Relaxed structures from a DFT study of one Ta atom on free-standing monolayer h-BN with a Stone-Wales defect

They can include metastable forms and reference structures, such as a clean host or a free molecule. Learned potentials proposed many of the starting structures, and made any amorphous part.

A slab (36 B, 36 N and 1 Ta atoms, net moment 1 μB), relaxed in r2SCAN+rVV10:
73
Lattice="14.9964 0 0 -7.4982 12.9873 0 0 0 14" pbc="T T F"
B 14.367 0.362 4.904
Ta 14.367 0.363 7.042
N -0.63 2.043 8.008
N -6.673 12.51 8.008
N 5.414 12.51 8.009
B 1.945 0.342 8.4
B 11.792 0.342 8.398
N 1.873 1.808 8.446
N 11.863 1.808 8.445
B 0.639 2.603 8.398
B 13.098 2.603 8.398
N 6.869 10.46 8.447
B 5.563 11.132 8.399
B 8.174 11.131 8.4
B 3.117 2.526 8.707
B 10.619 2.527 8.705
B 6.868 9.023 8.708
N 4.367 1.808 8.83
N 9.37 1.808 8.828
N -1.891 3.997 8.752
N 0.632 3.997 8.752
N 3.119 3.968 8.829
N 10.617 3.969 8.828
B -0.63 4.706 8.831
N 5.621 8.301 8.829
N 8.116 8.301 8.831
N -5.612 10.441 8.755
N 4.352 10.441 8.753
B -4.367 11.179 8.834
B 3.107 11.179 8.831
N -4.35 12.626 8.755
N 3.09 12.626 8.752
B 4.383 0.365 8.874
B 9.354 0.365 8.871
N 6.868 1.808 8.947
B 5.617 2.529 8.902
B 8.119 2.529 8.901
N 5.619 3.971 8.905
N 8.118 3.971 8.905
B 1.878 4.704 8.871
B 4.37 4.69 8.901
B 6.868 4.692 8.913
B 9.367 4.69 8.901
B 11.858 4.704 8.871
N 4.371 6.134 8.946
N 6.868 6.135 8.906
N 9.366 6.134 8.947
B 5.621 6.857 8.901
B 8.116 6.857 8.902
B 4.364 9.008 8.872
B 9.373 9.008 8.874
B 6.868 0.366 8.991
N -3.133 6.138 9.001
N -0.63 6.137 9.002
N 1.873 6.138 9
B -1.881 6.857 9.038
B 0.622 6.857 9.037
B 3.122 6.855 8.99
B 10.615 6.855 8.991
N -4.379 8.296 9.003
N 3.119 8.296 9
B -3.13 9.02 9.04
B 1.87 9.02 9.038
N -3.128 10.463 9.005
N 1.868 10.463 9.002
B -1.878 11.187 9.04
B 0.619 11.187 9.038
N -1.876 12.631 9.002
N 0.616 12.631 9.001
N -1.88 8.299 9.091
N 0.621 8.3 9.089
B -0.63 9.021 9.096
N -0.63 10.465 9.091

A slab (36 B and 36 N atoms), relaxed in r2SCAN+rVV10:
72
Lattice="14.9964 0 0 -7.4982 12.9873 0 0 0 14" pbc="T T F"
B 1.862 0.366 13.965
B 4.361 0.366 13.963
B 6.861 0.366 13.96
B 9.36 0.366 13.96
B 11.86 0.366 13.962
B 14.359 0.366 13.965
N -0.637 1.809 13.964
N 1.862 1.809 13.964
N 4.361 1.809 13.962
N 6.861 1.809 13.96
N 9.36 1.809 13.96
N 11.86 1.809 13.962
B 0.612 2.53 13.963
B 3.112 2.53 13.963
B 5.611 2.53 13.961
B 8.111 2.53 13.96
B 10.61 2.53 13.961
B 13.109 2.53 13.962
N -1.887 3.973 13.961
N 0.612 3.973 13.962
N 3.112 3.973 13.961
N 5.611 3.973 13.96
N 8.111 3.973 13.96
N 10.61 3.973 13.96
B -0.637 4.695 13.961
B 1.862 4.695 13.961
B 4.361 4.695 13.961
B 6.861 4.695 13.96
B 9.36 4.695 13.96
B 11.86 4.695 13.96
N -3.137 6.138 13.96
N -0.637 6.138 13.959
N 1.862 6.138 13.96
N 4.361 6.138 13.96
N 6.861 6.138 13.96
N 9.36 6.138 13.96
B -1.887 6.859 13.959
B 0.612 6.859 13.959
B 3.112 6.859 13.96
B 5.611 6.859 13.961
B 8.111 6.859 13.961
B 10.61 6.859 13.96
N -4.387 8.302 13.961
N -1.887 8.302 13.959
N 0.612 8.302 13.958
N 3.112 8.302 13.96
N 5.611 8.302 13.961
N 8.111 8.302 13.962
B -3.137 9.024 13.96
B -0.637 9.024 13.959
B 1.862 9.024 13.959
B 4.361 9.024 13.961
B 6.861 9.024 13.963
B 9.36 9.024 13.963
N -5.636 10.467 13.964
N -3.137 10.467 13.961
N -0.637 10.467 13.959
N 1.862 10.467 13.959
N 4.361 10.467 13.962
N 6.861 10.467 13.964
B -4.387 11.188 13.963
B -1.887 11.188 13.961
B 0.612 11.188 13.959
B 3.112 11.188 13.961
B 5.611 11.188 13.963
B 8.111 11.188 13.965
N -6.886 12.631 13.965
N -4.387 12.631 13.964
N -1.887 12.631 13.961
N 0.612 12.631 13.96
N 3.112 12.631 13.961
N 5.611 12.631 13.964
